Relaxed structures from a DFT study of an interstitial O2 molecule in amorphous In-Zn oxide (In:Zn = 1:1)

They can include metastable forms and reference structures, such as a clean host or a free molecule. Learned potentials proposed many of the starting structures, and made any amorphous part.

A periodic cell (In36O92Zn36, charge -1, net moment 1 μB), relaxed in r2SCAN:
164
Lattice="12.6765 0 0 0 12.6765 0 0 0 12.6765" pbc="T T T"
O 12.633 1.528 0.09
O 11.88 4.953 0.107
Zn 12.549 10.946 0.095
O 11.598 9.184 0.169
O 8.805 5.141 0.276
Zn 1.812 1.76 0.489
Zn 7.094 10.212 0.797
In 1.115 5.277 0.87
O 0.968 7.452 0.888
O 5.678 6.606 0.974
In 4.39 4.951 1.208
Zn 7.668 6.472 1.32
Zn 10.389 5.061 1.448
O 3.487 9.818 1.427
O 9.693 0.365 1.626
Zn 11.64 1.006 1.675
Zn 2.516 8.164 1.748
O 8.95 9.715 1.69
O 1.782 3.258 1.84
Zn 12.018 8.109 1.811
O 12.288 11.737 1.829
In 4.038 11.862 1.819
O 2.359 0.447 1.879
O 4.955 1.153 1.885
O 7.529 2.269 1.887
O 10.933 3.08 1.851
O 6.193 11.266 2.122
O 10.524 6.895 2.195
Zn 6.828 0.501 2.276
O 7.675 4.771 2.527
O 3.418 6.507 2.52
In 10.355 11.151 2.468
Zn 9.383 2.183 2.613
Zn 3.346 2.283 2.696
Zn 5.334 7.405 2.696
O 0.43 5.537 2.789
O 4.716 3.815 2.982
Zn 1.039 12.45 3.027
O 8.847 4.908 3.181
O 7.399 7.256 3.182
In 0.114 3.441 3.266
In 9.273 8.331 3.318
O 11.27 9.328 3.272
Zn 6.688 3.318 3.457
O 12.474 1.352 3.564
O 1.709 8.54 3.56
Zn 11.385 6.163 3.881
O 5.014 8.802 3.912
Zn 3.224 9.665 3.924
In 1.91 6.365 4.119
In 6.369 10.486 4.083
O 3.939 11.518 4.066
O 6.761 0.025 4.279
O 11.228 4.293 4.347
Zn 0.2 9.565 4.344
O 8.52 2.543 4.354
O 10.228 12.034 4.374
O 3.304 1.8 4.574
O 8.29 9.77 4.627
O 0.844 11.43 4.654
Zn 4.503 4.619 4.795
In 4.896 0.637 4.94
O 1.39 4.232 4.944
O 6.425 4.564 5.021
In 7.881 6.109 5.037
O 9.806 7.061 4.98
O 0.073 6.783 5.201
In 11.868 0.343 5.338
O 3.705 6.28 5.471
In 8.08 1.02 5.654
In 10.007 3.52 5.714
In 9.571 10.848 5.943
In 4.763 8.18 5.976
O 2.969 9.405 6.002
In 2.095 2.703 6.076
O 5.966 10.047 6.113
In 2.462 11.528 6.062
Zn 11.132 7.78 6.24
O 12.532 9.16 6.233
O 1.052 0.907 6.279
O 10.193 1.529 6.292
Zn 0.23 5.205 6.333
O 6.282 1.965 6.399
O 6.758 7.352 6.363
O 3.893 3.584 6.729
O 8.647 4.787 6.66
Zn 7.688 9.015 6.725
Zn 1.546 8.243 6.769
O 4.344 12.535 6.839
Zn 6.838 3.929 6.869
O 8.099 12.076 6.975
O 11.075 11.89 7.064
O 11.43 4.282 7.179
O 9.592 9.139 7.154
O 1.623 6.199 7.446
Zn 12.232 10.453 7.554
In 3.643 5.516 7.652
In 6.069 11.345 7.69
O 1.323 11.388 7.826
In 4.757 1.935 7.851
O 4.473 7.526 8.016
O 1.327 3.003 8.123
O 5.831 5.015 8.14
Zn 9.94 5.51 8.065
O 11.387 7.013 8.081
In 9.858 0.603 8.24
In 1.024 0.756 8.381
In 6.536 7.069 8.529
O 8.431 2.102 8.639
O 6.754 9.478 8.668
O 1.685 8.627 8.755
O 3.076 1.315 8.939
O 8.598 6.783 8.927
Zn 0.526 7.016 8.867
In 12.11 3.43 8.953
In 10.131 8.327 9.132
O 11.728 1.307 9.16
Zn 3.584 8.625 9.308
O 11.795 9.948 9.396
O 6.003 12.229 9.555
O 5.469 2.382 9.74
Zn 7.13 1.206 9.845
O 10.546 4.592 9.806
O 3.503 4.889 9.758
In 1.255 10.427 9.785
O 9.028 12.374 9.938
Zn 9.226 3.153 10.02
O 3.468 10.554 9.952
In 2.412 3.14 10.154
In 5.662 4.419 10.263
Zn 10.455 11.053 10.251
O 1.282 12.534 10.342
O 9.142 9.585 10.447
In 3.518 12.636 10.445
O 6.267 6.472 10.547
In 7.223 10.592 10.466
O 7.732 4.194 10.678
O 0.458 3.414 10.766
O 0.727 6.675 10.755
Zn 12.325 0.721 11.044
In 8.467 6.173 11.041
Zn 2.719 6.306 11.017
Zn 11.632 5.763 11.059
O 10.361 7.232 11.065
O 3.734 7.938 11.187
O 3.154 1.885 11.718
O 9.752 2.364 11.805
O 11.163 11.999 11.768
O 7.153 1.352 11.867
Zn 0.444 8.261 11.865
O 1.378 10.011 11.856
Zn 5.746 7.677 11.954
O 5.889 9.628 11.967
In 3.729 9.937 12.014
In 9.193 0.315 12.149
O 8.13 11.232 12.251
O 4.314 12.118 12.308
Zn 11.51 3.086 12.415
In 9.614 8.885 12.405
In 5.138 1.615 12.486
O 5.578 3.737 12.503
O 2.846 5.068 12.493
O 7.914 7.718 12.511
In 7.805 3.298 12.661

A periodic cell (In36O92Zn36, charge -1, net moment 1 μB), relaxed in HSE06:
164
Lattice="12.6765 0 0 0 12.6765 0 0 0 12.6765" pbc="T T T"
O 12.623 1.539 0.088
O 11.895 4.948 0.106
Zn 12.538 10.936 0.084
O 11.59 9.169 0.156
O 8.787 5.119 0.28
Zn 1.8 1.772 0.503
Zn 7.106 10.243 0.787
In 1.113 5.281 0.888
O 0.973 7.451 0.901
O 5.679 6.611 0.985
In 4.404 4.962 1.206
Zn 7.668 6.482 1.318
Zn 10.39 5.076 1.43
O 3.488 9.826 1.396
O 9.71 0.348 1.617
Zn 11.646 0.986 1.674
O 8.972 9.707 1.672
O 4.945 1.152 1.842
Zn 12.01 8.108 1.803
Zn 2.524 8.168 1.76
O 12.297 11.719 1.828
In 4.037 11.861 1.804
O 2.366 0.446 1.881
O 7.529 2.27 1.873
O 10.923 3.091 1.868
O 1.775 3.258 1.854
O 6.194 11.264 2.13
O 10.529 6.891 2.207
Zn 6.799 0.515 2.281
O 3.431 6.509 2.541
In 10.37 11.136 2.459
Zn 9.372 2.156 2.604
O 7.726 4.761 2.572
Zn 3.357 2.284 2.698
Zn 5.345 7.394 2.723
O 0.441 5.53 2.8
O 4.729 3.828 2.969
Zn 1.041 12.451 3.028
O 8.858 4.921 3.206
O 7.416 7.243 3.202
In 0.113 3.44 3.273
In 9.276 8.332 3.318
O 11.273 9.32 3.269
Zn 6.695 3.321 3.473
O 12.473 1.353 3.565
O 1.729 8.542 3.574
Zn 11.385 6.156 3.897
O 5.03 8.804 3.933
Zn 3.24 9.669 3.948
O 3.952 11.52 4.04
In 1.911 6.369 4.116
In 6.374 10.494 4.085
O 6.736 0.043 4.288
Zn 0.205 9.569 4.341
O 8.508 2.535 4.358
O 11.245 4.284 4.368
O 10.277 12 4.362
O 3.337 1.823 4.582
O 8.295 9.791 4.602
O 0.876 11.426 4.658
Zn 4.508 4.64 4.782
O 1.398 4.218 4.944
In 4.87 0.603 4.952
O 6.426 4.596 5.028
O 9.799 7.072 4.984
In 7.88 6.135 5.074
O 0.088 6.782 5.204
In 11.869 0.345 5.332
O 3.701 6.288 5.478
In 8.044 1.046 5.672
In 10.008 3.517 5.713
In 9.56 10.865 5.925
In 4.772 8.185 5.988
O 2.983 9.413 6.018
In 2.101 2.697 6.07
O 5.972 10.059 6.112
In 2.446 11.51 6.093
Zn 11.135 7.79 6.243
O 12.538 9.165 6.23
O 1.048 0.909 6.274
O 10.179 1.528 6.272
Zn 0.241 5.197 6.326
O 6.263 1.969 6.422
O 6.759 7.368 6.383
O 8.653 4.783 6.651
O 3.877 3.577 6.763
Zn 1.547 8.241 6.764
Zn 7.689 9.027 6.761
O 4.324 12.52 6.841
Zn 6.826 3.941 6.869
O 8.094 12.082 6.942
O 11.066 11.9 7.047
O 11.434 4.278 7.181
O 9.597 9.169 7.153
O 1.628 6.193 7.459
Zn 12.206 10.454 7.55
In 3.641 5.516 7.656
In 6.084 11.343 7.682
O 1.301 11.397 7.834
In 4.734 1.924 7.858
O 4.472 7.527 8.014
O 1.329 2.981 8.106
O 5.822 5.028 8.143
Zn 9.945 5.504 8.072
O 11.373 7.024 8.084
In 9.869 0.614 8.226
In 1.013 0.761 8.369
In 6.527 7.065 8.539
O 8.45 2.099 8.639
O 1.681 8.636 8.745
O 6.762 9.464 8.664
In 12.123 3.429 8.941
O 8.587 6.782 8.931
Zn 0.521 7.027 8.864
O 3.067 1.296 8.956
O 11.73 1.321 9.139
In 10.111 8.321 9.131
Zn 3.57 8.63 9.306
O 11.791 9.936 9.39
O 6.084 12.201 9.525
O 5.471 2.387 9.717
Zn 7.135 1.203 9.831
O 10.562 4.573 9.798
O 3.505 4.875 9.763
In 1.238 10.419 9.776
O 9.081 12.387 9.924
Zn 9.23 3.15 10.031
O 3.446 10.575 9.96
In 2.414 3.132 10.128
In 5.667 4.412 10.252
Zn 10.463 11.047 10.256
O 1.238 12.53 10.331
O 6.263 6.461 10.546
O 9.147 9.58 10.455
In 7.228 10.58 10.458
In 3.4 12.642 10.502
O 0.48 3.408 10.733
O 7.731 4.195 10.677
O 0.726 6.677 10.75
Zn 12.3 0.745 11.036
In 8.456 6.163 11.044
Zn 2.719 6.296 11.025
Zn 11.637 5.753 11.055
O 10.345 7.209 11.056
O 3.734 7.942 11.178
O 3.143 1.891 11.714
O 9.738 2.352 11.815
O 1.37 10.011 11.835
O 11.165 12.005 11.77
O 7.138 1.359 11.854
Zn 0.462 8.257 11.875
Zn 5.754 7.674 11.954
O 5.899 9.628 11.955
In 3.747 9.935 11.997
In 9.198 0.311 12.138
O 8.117 11.256 12.225
O 4.296 12.118 12.295
In 9.62 8.855 12.395
In 5.133 1.619 12.459
Zn 11.474 3.082 12.47
O 5.567 3.736 12.489
O 2.846 5.098 12.532
O 7.924 7.707 12.493
In 7.789 3.286 12.649

A periodic cell (In36O92Zn36, charge -2), relaxed in r2SCAN:
164
Lattice="12.6765 0 0 0 12.6765 0 0 0 12.6765" pbc="T T T"
O 12.633 1.551 0.021
Zn 12.559 10.87 0.032
O 11.796 4.959 0.122
O 11.599 9.122 0.112
Zn 1.808 1.751 0.497
O 8.631 5.088 0.49
In 1.043 5.224 0.918
Zn 7.126 10.226 0.852
O 5.649 6.625 0.979
O 0.944 7.409 0.962
In 4.351 4.976 1.106
Zn 7.633 6.475 1.396
Zn 10.324 5.043 1.507
O 3.442 9.832 1.456
O 9.77 0.329 1.605
Zn 11.751 0.839 1.574
O 8.996 9.723 1.671
O 2.42 0.421 1.811
O 4.987 1.213 1.778
O 1.76 3.243 1.833
Zn 11.993 8.144 1.8
Zn 2.508 8.155 1.81
O 12.354 11.572 1.782
In 4.124 11.884 1.796
O 7.645 2.406 1.932
O 11.018 3.084 1.923
O 10.469 6.947 2.145
O 6.277 11.374 2.104
Zn 6.809 0.664 2.317
O 3.393 6.467 2.52
In 10.414 11.135 2.501
Zn 9.523 2.064 2.616
Zn 3.413 2.315 2.641
Zn 5.27 7.467 2.669
O 4.702 3.859 2.812
O 0.282 5.385 2.847
Zn 1.145 12.298 2.967
O 7.354 7.218 3.176
O 12.601 1.109 3.341
In 0.129 3.281 3.289
In 9.223 8.358 3.292
O 11.297 9.311 3.303
O 8.913 4.962 3.388
Zn 7.294 3.522 3.493
O 1.736 8.385 3.643
Zn 11.359 6.282 3.81
O 4.97 8.856 3.889
O 10.243 4.66 3.978
Zn 3.132 9.779 3.971
O 4.227 11.567 4.019
In 1.875 6.305 4.127
In 6.283 10.618 4.089
O 6.79 0.158 4.297
Zn 0.249 9.499 4.344
O 8.73 2.428 4.374
Zn 4.587 4.851 4.414
O 1.466 11.063 4.381
O 10.369 12.09 4.373
O 3.294 1.841 4.519
O 8.305 9.904 4.544
O 6.46 4.567 4.872
In 4.908 0.743 4.963
O 1.576 4.361 4.959
In 7.959 6.089 5.033
O 9.719 7.28 5.052
O 12.081 2.832 5.21
O 12.604 6.683 5.197
In 11.79 0.724 5.317
O 3.808 6.262 5.447
In 8.021 1.095 5.773
In 10.152 3.508 5.763
In 4.806 8.177 5.939
In 9.618 10.97 5.935
In 2.027 2.669 6.017
O 3.076 9.436 6.079
O 6.081 9.988 6.115
In 2.522 11.548 6.148
O 1.17 0.715 6.192
Zn 11.191 7.78 6.25
O 12.623 9.147 6.241
O 6.791 7.324 6.335
Zn 7.859 8.911 6.327
O 6.244 2.035 6.442
Zn 0.314 5.162 6.364
O 10.009 1.544 6.479
O 8.639 4.731 6.635
Zn 6.785 3.972 6.807
Zn 1.66 8.306 6.836
O 4.409 12.518 6.849
O 3.765 3.442 6.941
O 11.159 11.993 7.042
O 8.096 12.067 7.01
O 11.395 4.476 7.235
O 9.586 9.259 7.151
O 1.657 6.237 7.407
Zn 12.2 10.471 7.511
In 3.68 5.471 7.575
In 6.124 11.238 7.722
In 4.726 1.852 7.924
O 1.322 11.326 7.854
O 1.185 2.892 8.04
O 4.461 7.507 7.978
O 5.838 5.039 8.109
Zn 9.879 5.539 8.077
O 11.376 7.078 8.106
In 9.816 0.565 8.315
In 0.941 0.697 8.328
In 6.527 7.169 8.522
O 8.367 2.061 8.738
Zn 0.518 7.01 8.841
O 1.725 8.581 8.804
O 2.988 1.257 8.948
In 12.044 3.433 8.934
O 8.575 6.801 8.915
O 6.547 9.417 8.853
In 10.087 8.347 9.117
O 11.69 1.312 9.186
Zn 3.657 8.63 9.309
O 11.766 9.95 9.366
O 6.036 12.197 9.547
O 3.485 4.882 9.726
O 5.414 2.349 9.821
O 10.484 4.575 9.816
In 1.226 10.36 9.784
Zn 7.091 1.159 9.889
O 3.443 10.538 9.978
O 9.04 12.347 10
In 2.367 3.134 10.066
Zn 9.199 3.134 10.053
In 5.647 4.429 10.215
Zn 10.441 11.014 10.286
O 1.186 12.467 10.332
O 6.256 6.477 10.529
O 9.106 9.563 10.462
In 7.147 10.552 10.542
In 3.359 12.609 10.491
O 0.453 3.548 10.7
O 7.726 4.214 10.709
O 0.699 6.654 10.735
Zn 12.268 0.702 11.021
Zn 11.629 5.719 11.037
Zn 2.692 6.288 10.975
In 8.424 6.169 11.067
O 10.314 7.173 11.068
O 3.737 7.913 11.188
O 3.073 1.884 11.672
O 11.157 11.969 11.796
O 7.133 1.32 11.916
O 9.718 2.361 11.858
Zn 0.468 8.181 11.893
O 1.388 9.934 11.85
Zn 5.735 7.666 11.953
In 3.705 9.907 12.039
O 5.862 9.61 12.082
In 9.18 0.294 12.163
O 8.121 11.215 12.26
O 4.305 12.109 12.274
In 5.078 1.629 12.372
O 5.53 3.749 12.414
In 9.608 8.829 12.403
Zn 11.45 3.08 12.507
O 2.751 5.087 12.481
O 7.903 7.688 12.531
In 7.734 3.269 12.654

A periodic cell (In36O92Zn36, charge -2), relaxed in HSE06:
164
Lattice="12.6765 0 0 0 12.6765 0 0 0 12.6765" pbc="T T T"
O 12.623 1.56 0.016
Zn 12.547 10.853 0.025
O 11.802 4.95 0.125
O 11.59 9.104 0.099
Zn 1.8 1.759 0.499
O 8.611 5.075 0.504
Zn 7.136 10.252 0.839
In 1.033 5.224 0.934
O 5.639 6.63 0.98
O 0.942 7.406 0.977
In 4.353 4.985 1.106
Zn 7.619 6.483 1.387
O 3.443 9.835 1.429
Zn 10.31 5.056 1.505
O 9.789 0.309 1.595
Zn 11.768 0.793 1.557
O 9.018 9.719 1.656
O 2.425 0.42 1.813
O 4.978 1.206 1.756
O 1.733 3.237 1.839
Zn 11.981 8.146 1.793
Zn 2.508 8.157 1.827
O 12.363 11.542 1.786
In 4.123 11.881 1.783
O 7.644 2.404 1.932
O 11.001 3.104 1.945
O 6.276 11.368 2.109
O 10.468 6.945 2.161
Zn 6.783 0.672 2.327
O 3.403 6.474 2.542
In 10.426 11.121 2.504
Zn 9.522 2.035 2.605
Zn 3.401 2.31 2.65
Zn 5.272 7.46 2.687
O 4.661 3.868 2.798
O 0.291 5.374 2.861
Zn 1.15 12.298 2.974
O 7.367 7.219 3.176
O 12.589 1.1 3.331
In 0.109 3.27 3.282
In 9.224 8.363 3.289
O 11.302 9.303 3.304
O 8.938 4.961 3.423
Zn 7.344 3.524 3.506
O 1.753 8.38 3.664
Zn 11.364 6.276 3.818
O 4.98 8.857 3.905
O 10.23 4.674 4.011
Zn 3.143 9.783 4
O 4.239 11.566 3.994
In 1.879 6.296 4.128
In 6.281 10.62 4.086
O 6.773 0.168 4.306
Zn 0.26 9.496 4.348
O 8.744 2.407 4.374
Zn 4.592 4.843 4.415
O 1.484 11.066 4.395
O 10.398 12.063 4.371
O 3.317 1.85 4.535
O 8.307 9.918 4.53
O 6.469 4.575 4.859
In 4.893 0.713 4.971
O 1.576 4.36 4.975
In 7.963 6.093 5.037
O 9.699 7.306 5.058
O 12.063 2.815 5.188
O 12.612 6.691 5.196
In 11.785 0.723 5.31
O 3.815 6.261 5.455
In 8.002 1.108 5.778
In 10.157 3.499 5.77
In 4.814 8.18 5.945
In 9.608 10.989 5.933
In 2.037 2.668 6.014
O 3.091 9.448 6.095
O 6.086 9.994 6.108
O 1.169 0.719 6.189
Zn 11.196 7.788 6.247
O 12.624 9.157 6.245
In 2.504 11.544 6.172
O 6.794 7.328 6.333
Zn 7.876 8.904 6.296
Zn 0.326 5.176 6.37
O 9.993 1.54 6.47
O 6.237 2.037 6.454
O 8.647 4.729 6.626
Zn 6.783 3.982 6.803
Zn 1.663 8.316 6.835
O 4.395 12.512 6.847
O 3.755 3.443 6.965
O 11.149 12.004 7.034
O 8.091 12.075 6.985
O 11.409 4.465 7.23
O 9.585 9.284 7.15
O 1.666 6.245 7.422
Zn 12.18 10.478 7.517
In 3.683 5.477 7.576
In 6.153 11.225 7.714
In 4.715 1.847 7.917
O 1.305 11.341 7.861
O 1.193 2.874 8.02
O 4.466 7.512 7.974
O 5.835 5.05 8.107
Zn 9.887 5.531 8.082
O 11.36 7.086 8.107
In 9.829 0.585 8.31
In 0.942 0.707 8.322
In 6.526 7.171 8.517
O 8.389 2.064 8.754
Zn 0.51 7.03 8.841
O 1.719 8.598 8.8
O 6.561 9.407 8.847
In 12.071 3.437 8.926
O 8.568 6.802 8.913
O 2.992 1.247 8.961
In 10.065 8.348 9.108
O 11.702 1.329 9.171
Zn 3.643 8.632 9.308
O 11.766 9.942 9.367
O 6.099 12.172 9.522
O 3.497 4.872 9.732
O 5.421 2.359 9.789
O 10.508 4.555 9.805
In 1.217 10.365 9.779
Zn 7.092 1.161 9.883
In 2.39 3.124 10.041
O 3.428 10.556 9.988
O 9.095 12.364 9.992
Zn 9.205 3.138 10.079
In 5.657 4.426 10.202
Zn 10.448 11.005 10.297
O 1.166 12.47 10.324
O 6.254 6.474 10.518
O 9.111 9.556 10.472
In 7.144 10.533 10.536
In 3.3 12.614 10.524
O 0.498 3.554 10.661
O 7.726 4.223 10.722
O 0.693 6.657 10.731
Zn 12.255 0.715 11.013
Zn 11.625 5.711 11.04
Zn 2.683 6.272 10.98
In 8.405 6.174 11.059
O 10.292 7.153 11.061
O 3.728 7.916 11.182
O 3.077 1.889 11.671
O 1.382 9.934 11.833
O 11.163 11.974 11.802
O 7.118 1.336 11.911
O 9.7 2.352 11.882
Zn 5.722 7.662 11.945
Zn 0.485 8.177 11.904
In 3.711 9.908 12.026
O 5.864 9.61 12.067
In 9.183 0.291 12.151
O 8.103 11.241 12.232
O 4.29 12.111 12.266
In 5.074 1.633 12.369
O 5.52 3.749 12.406
In 9.612 8.8 12.395
O 2.743 5.117 12.519
O 7.905 7.682 12.52
Zn 11.413 3.071 12.569
In 7.716 3.269 12.658

A periodic cell (In36O90Zn36), relaxed in r2SCAN:
162
Lattice="12.6765 0 0 0 12.6765 0 0 0 12.6765" pbc="T T T"
O 12.61 1.566 0.098
O 11.788 4.957 0.137
Zn 12.525 10.925 0.119
O 11.531 9.182 0.158
Zn 1.798 1.746 0.53
O 8.661 5.016 0.634
In 1.043 5.306 0.867
Zn 7.097 10.291 0.896
O 5.649 6.623 0.989
O 0.897 7.455 0.964
In 4.34 4.979 1.085
Zn 7.646 6.46 1.361
O 3.421 9.85 1.522
Zn 10.366 4.968 1.57
O 9.686 0.394 1.651
Zn 11.63 1.024 1.679
O 8.935 9.733 1.705
O 4.962 1.23 1.801
O 1.868 3.292 1.82
Zn 11.923 8.134 1.807
Zn 2.459 8.177 1.805
O 12.272 11.756 1.838
In 4.058 11.913 1.845
O 2.356 0.453 1.91
O 7.567 2.391 1.925
O 11.019 3.102 2.131
O 10.457 6.891 2.207
O 6.194 11.372 2.17
Zn 6.788 0.62 2.336
O 3.351 6.47 2.535
In 10.35 11.161 2.506
Zn 9.402 2.159 2.689
Zn 3.459 2.328 2.658
Zn 5.299 7.439 2.664
O 4.819 3.902 2.832
O 0.32 5.423 2.826
Zn 1.049 12.399 3.035
In 0.254 3.335 3.218
O 7.462 7.05 3.192
In 9.239 8.341 3.288
O 11.27 9.328 3.287
Zn 6.78 3.381 3.382
O 12.521 1.324 3.604
O 1.712 8.512 3.648
Zn 11.303 6.114 3.84
O 5.051 8.807 3.898
Zn 3.241 9.684 3.941
O 9.862 4.861 4.085
In 1.813 6.372 4.14
In 6.304 10.603 4.148
O 4.004 11.548 4.096
O 6.725 0.12 4.333
O 8.477 2.512 4.384
Zn 4.611 4.969 4.417
Zn 0.187 9.553 4.386
O 10.283 12.033 4.401
O 3.348 1.927 4.545
O 8.28 9.863 4.55
O 0.869 11.402 4.674
O 6.459 4.569 4.868
In 4.868 0.715 5.045
O 1.179 4.144 4.998
In 8.09 5.924 4.96
O 12.57 6.687 5.148
O 9.591 7.433 5.198
In 11.916 0.325 5.376
O 3.661 6.247 5.425
In 9.981 3.529 5.655
In 8.012 1.089 5.769
In 4.848 8.177 5.963
O 3.066 9.455 6.014
In 9.516 10.937 5.979
In 2.132 2.712 6.11
O 6.061 9.985 6.143
In 2.466 11.539 6.12
Zn 8.089 8.607 6.192
O 1.145 0.866 6.3
O 10.245 1.565 6.282
O 6.783 7.236 6.302
Zn 11.209 7.787 6.253
O 12.658 9.107 6.292
Zn 0.257 5.265 6.444
O 6.219 2.01 6.473
O 8.586 4.701 6.722
Zn 6.726 3.963 6.821
Zn 1.722 8.343 6.899
O 4.349 12.514 6.907
O 3.837 3.478 6.985
O 11.394 4.291 7.049
O 8.099 12.126 7.034
O 11.105 11.911 7.093
O 9.602 9.273 7.223
O 1.637 6.251 7.419
In 3.658 5.484 7.643
Zn 12.199 10.421 7.568
In 6.073 11.199 7.749
O 4.428 7.487 7.942
O 1.303 11.352 7.87
In 4.755 1.841 8.004
Zn 9.864 5.512 8.046
O 1.259 3.001 8.135
O 5.822 5.033 8.148
O 11.392 6.992 8.087
In 9.883 0.633 8.247
In 0.994 0.731 8.404
In 6.517 7.139 8.494
O 8.439 2.115 8.641
In 12.049 3.435 8.88
O 8.573 6.82 8.899
Zn 0.543 7.071 8.877
O 1.828 8.592 8.852
O 3.006 1.309 9.031
O 6.196 9.365 8.992
In 10.122 8.325 9.123
O 11.726 1.328 9.185
Zn 3.875 8.756 9.322
O 11.776 9.911 9.424
O 6.122 12.193 9.544
O 10.53 4.6 9.748
O 3.48 4.911 9.771
In 1.255 10.36 9.814
Zn 7.214 1.131 9.855
O 5.503 2.332 9.875
Zn 9.218 3.158 10.031
O 3.441 10.607 10.046
O 9.102 12.469 9.988
In 2.341 3.196 10.154
In 5.668 4.431 10.245
Zn 10.405 11.038 10.243
O 9.037 9.589 10.37
O 1.169 12.481 10.38
O 6.253 6.486 10.531
In 7.067 10.519 10.577
In 3.307 12.652 10.583
O 0.372 3.518 10.74
O 7.776 4.25 10.735
O 0.684 6.699 10.773
Zn 11.601 5.769 11.048
In 8.419 6.223 11.033
Zn 2.706 6.382 10.965
Zn 12.245 0.684 11.073
O 10.31 7.227 11.067
O 3.775 7.969 11.2
O 3.077 1.924 11.733
O 9.78 2.393 11.833
O 11.13 11.951 11.803
O 7.188 1.312 11.915
Zn 0.388 8.252 11.903
O 1.356 9.983 11.909
Zn 5.736 7.683 11.956
In 3.681 9.927 12.094
In 9.2 0.305 12.17
Zn 11.592 3.127 12.221
O 5.844 9.631 12.164
O 8.175 11.161 12.258
O 4.293 12.14 12.342
In 5.123 1.633 12.367
O 5.551 3.753 12.432
In 9.533 8.968 12.368
O 2.751 5.132 12.453
O 7.914 7.681 12.517
In 7.784 3.261 12.646
